Relaxed structures: Fm-3m Al(100) on R-3m MoB2(10-14)

12 cells of Al(100) on 4 of MoB2(10-14), with [010] along [20-2-1]; the film is strained by +0.9% and −2.1% in the plane and +0.9% along its normal. The learned potential PET-MAD placed the film on the substrate, for up to three pairs of terminations. DFT then relaxed up to 6 Å on each side of the interface, with the rest of the substrate held and the rest of the film rigid, and the same atoms of each slab alone.

The interface (Al72B80Mo40), relaxed in r2SCAN+rVV10:
192
Lattice="0 7.7869 0 -12.0379 0 0 0 0 35.84" pbc="T T F"
Mo -10.533 0.636 6.944
Mo -7.524 0.636 6.944
Mo -4.514 0.636 6.944
Mo -1.505 0.636 6.944
B -9.029 2.348 6.852
B -6.019 2.348 6.852
B -3.01 2.348 6.852
B 0 2.348 6.852
B -9.03 6.716 7.019
B -6.021 6.716 7.019
B -3.011 6.716 7.019
B -0.002 6.716 7.019
B -10.533 2.852 7.42
B -7.524 2.852 7.42
B -4.514 2.852 7.42
B -1.505 2.852 7.42
B -10.536 6.286 7.667
B -7.526 6.286 7.667
B -4.517 6.286 7.667
B -1.507 6.286 7.667
Mo -9.028 4.539 7.804
Mo -6.018 4.539 7.804
Mo -3.009 4.539 7.804
Mo 0.001 4.539 7.804
Mo -9.028 1.704 9.135
Mo -6.019 1.704 9.135
Mo -3.009 1.704 9.135
Mo 0 1.704 9.135
B -10.535 7.708 9.079
B -7.525 7.708 9.079
B -4.516 7.708 9.079
B -1.506 7.708 9.079
B -10.534 3.507 9.168
B -7.525 3.507 9.168
B -4.515 3.507 9.168
B -1.506 3.507 9.168
B -9.03 3.865 9.974
B -6.02 3.865 9.974
B -3.011 3.865 9.974
B -0.001 3.865 9.974
Mo -10.533 5.695 10.067
Mo -7.524 5.695 10.067
Mo -4.514 5.695 10.067
Mo -1.505 5.695 10.067
B -9.029 7.494 10.129
B -6.02 7.494 10.129
B -3.01 7.494 10.129
B -0.001 7.494 10.129
B -9.028 1.071 11.39
B -6.019 1.071 11.39
B -3.01 1.071 11.39
B 0 1.071 11.39
Mo -10.533 2.881 11.458
Mo -7.524 2.881 11.458
Mo -4.514 2.881 11.458
Mo -1.505 2.881 11.458
B -9.028 4.708 11.517
B -6.019 4.708 11.517
B -3.01 4.708 11.517
B 0 4.708 11.517
B -10.533 5.054 12.322
B -7.524 5.053 12.319
B -4.514 5.053 12.321
B -1.504 5.053 12.32
Mo -9.029 6.884 12.403
Mo -6.018 6.884 12.404
Mo -3.011 6.885 12.405
Mo 0 6.883 12.403
B -10.533 0.896 12.45
B -7.522 0.896 12.451
B -4.514 0.898 12.451
B -1.506 0.896 12.453
B -10.534 2.234 13.713
B -7.523 2.23 13.712
B -4.514 2.228 13.711
B -1.506 2.23 13.714
Mo -12.034 4.04 13.789
Mo -9.033 4.04 13.787
Mo -6.022 4.042 13.782
Mo -3.007 4.043 13.783
B -10.534 5.872 13.88
B -7.523 5.875 13.869
B -4.514 5.871 13.877
B -1.506 5.875 13.871
Mo -10.534 0.251 14.727
Mo -7.53 0.251 14.72
Mo -4.514 0.251 14.725
Mo -1.5 0.252 14.723
B -9.027 2.055 14.735
B -6.017 2.055 14.746
B -3.012 2.056 14.746
B -0.002 2.055 14.736
B -9.028 6.235 14.672
B -6.014 6.228 14.674
B -3.015 6.229 14.68
B -0.001 6.235 14.674
B -12.035 3.405 16.03
B -9.031 3.403 16.029
B -6.023 3.396 16.034
B -3.006 3.398 16.035
Mo -7.53 5.216 16.095
Mo -4.516 5.19 16.138
Mo -1.499 5.218 16.098
Mo -10.533 5.24 16.157
B -9.028 6.991 16.275
B -6.022 6.982 16.273
B -3.01 6.977 16.288
B -0.002 6.993 16.276
Mo -9.026 1.386 16.921
Mo -6.023 1.355 16.913
Mo -3.007 1.356 16.911
Mo -0.004 1.389 16.926
B -4.516 3.111 16.931
B -10.531 3.129 17.008
B -7.492 3.125 16.959
B -1.534 3.125 16.959
B -10.534 7.413 17.022
B -7.545 7.373 17.052
B -4.517 7.368 17.058
B -1.484 7.373 17.063
Al -8.85 4.188 18.41
Al -0.154 4.19 18.409
Al -6.298 6.216 18.556
Al -2.625 6.179 18.614
Al -4.481 4.223 18.938
Al -10.506 6.294 18.992
Al -8.296 0.282 19.138
Al -0.667 0.267 19.149
Al -4.493 0.633 19.077
Al -10.516 2.054 19.068
Al -6.683 2.512 19.107
Al -2.288 2.487 19.105
Al -10.505 4.219 20.834
Al -4.481 6.284 20.848
Al -6.485 4.386 20.904
Al -2.484 4.361 20.918
Al -8.48 6.126 20.879
Al -0.489 6.112 20.886
Al -6.469 0.374 21.038
Al -2.502 0.374 21.041
Al -8.502 2.36 21.034
Al -0.469 2.356 21.039
Al -10.505 0.332 21.09
Al -4.49 2.392 21.074
Al -8.483 0.359 23.016
Al -0.489 0.357 23.017
Al -6.506 2.356 23.021
Al -2.467 2.352 23.026
Al -8.51 4.29 22.986
Al -4.487 4.322 22.977
Al -0.463 4.288 22.992
Al -10.505 6.188 22.971
Al -6.48 6.229 22.992
Al -2.493 6.227 22.994
Al -4.488 0.39 23.052
Al -10.506 2.33 23.052
Al -10.506 0.388 25.015
Al -6.493 0.388 25.015
Al -2.481 0.388 25.015
Al -8.499 2.335 25.015
Al -4.487 2.335 25.015
Al -0.474 2.335 25.015
Al -10.506 4.281 25.015
Al -6.493 4.281 25.015
Al -2.481 4.281 25.015
Al -8.499 6.228 25.015
Al -4.487 6.228 25.015
Al -0.474 6.228 25.015
Al -8.5 0.388 27.039
Al -4.487 0.388 27.039
Al -0.475 0.388 27.039
Al -10.506 2.335 27.039
Al -6.494 2.335 27.039
Al -2.481 2.335 27.039
Al -8.5 4.281 27.039
Al -4.487 4.281 27.039
Al -0.475 4.281 27.039
Al -10.506 6.228 27.039
Al -6.494 6.228 27.039
Al -2.481 6.228 27.039
Al -10.504 0.386 29.079
Al -6.492 0.386 29.079
Al -2.479 0.386 29.079
Al -8.498 2.333 29.079
Al -4.485 2.333 29.079
Al -0.473 2.333 29.079
Al -10.504 4.28 29.079
Al -6.492 4.28 29.079
Al -2.479 4.28 29.079
Al -8.498 6.227 29.079
Al -4.485 6.227 29.079
Al -0.473 6.227 29.079

The strained slab of Fm-3m Al(100) alone (Al72), relaxed in r2SCAN+rVV10:
72
Lattice="0 7.7869 0 -12.0379 0 0 0 0 24" pbc="T T F"
Al -8.506 0.414 7.004
Al -4.494 0.414 7.004
Al -0.481 0.414 7.004
Al -10.512 2.361 7.004
Al -6.5 2.361 7.004
Al -2.487 2.361 7.004
Al -8.506 4.307 7.004
Al -4.494 4.307 7.004
Al -0.481 4.307 7.004
Al -10.512 6.254 7.004
Al -6.5 6.254 7.004
Al -2.487 6.254 7.004
Al -10.512 0.414 9.009
Al -6.5 0.414 9.009
Al -2.487 0.414 9.009
Al -8.506 2.361 9.009
Al -4.494 2.361 9.009
Al -0.481 2.361 9.009
Al -10.512 4.307 9.009
Al -6.5 4.307 9.009
Al -2.487 4.307 9.009
Al -8.506 6.254 9.009
Al -4.494 6.254 9.009
Al -0.481 6.254 9.009
Al -8.506 0.414 11.012
Al -4.494 0.414 11.012
Al -0.481 0.414 11.012
Al -10.513 2.361 11.012
Al -6.5 2.361 11.012
Al -2.487 2.361 11.012
Al -8.506 4.308 11.012
Al -4.494 4.308 11.012
Al -0.481 4.308 11.012
Al -10.513 6.254 11.012
Al -6.5 6.254 11.012
Al -2.487 6.254 11.012
Al -10.513 0.414 13.014
Al -6.5 0.414 13.014
Al -2.488 0.414 13.014
Al -8.507 2.361 13.014
Al -4.494 2.361 13.014
Al -0.481 2.361 13.014
Al -10.513 4.308 13.014
Al -6.5 4.308 13.014
Al -2.488 4.308 13.014
Al -8.507 6.254 13.014
Al -4.494 6.254 13.014
Al -0.481 6.254 13.014
Al -8.507 0.414 15.037
Al -4.495 0.414 15.037
Al -0.482 0.414 15.037
Al -10.514 2.361 15.037
Al -6.501 2.361 15.037
Al -2.488 2.361 15.037
Al -8.507 4.308 15.037
Al -4.495 4.308 15.037
Al -0.482 4.308 15.037
Al -10.514 6.254 15.037
Al -6.501 6.254 15.037
Al -2.488 6.254 15.037
Al -10.511 0.413 17.078
Al -6.499 0.413 17.078
Al -2.486 0.413 17.078
Al -8.505 2.359 17.078
Al -4.492 2.359 17.078
Al -0.48 2.359 17.078
Al -10.511 4.306 17.078
Al -6.499 4.306 17.078
Al -2.486 4.306 17.078
Al -8.505 6.253 17.078
Al -4.492 6.253 17.078
Al -0.48 6.253 17.078
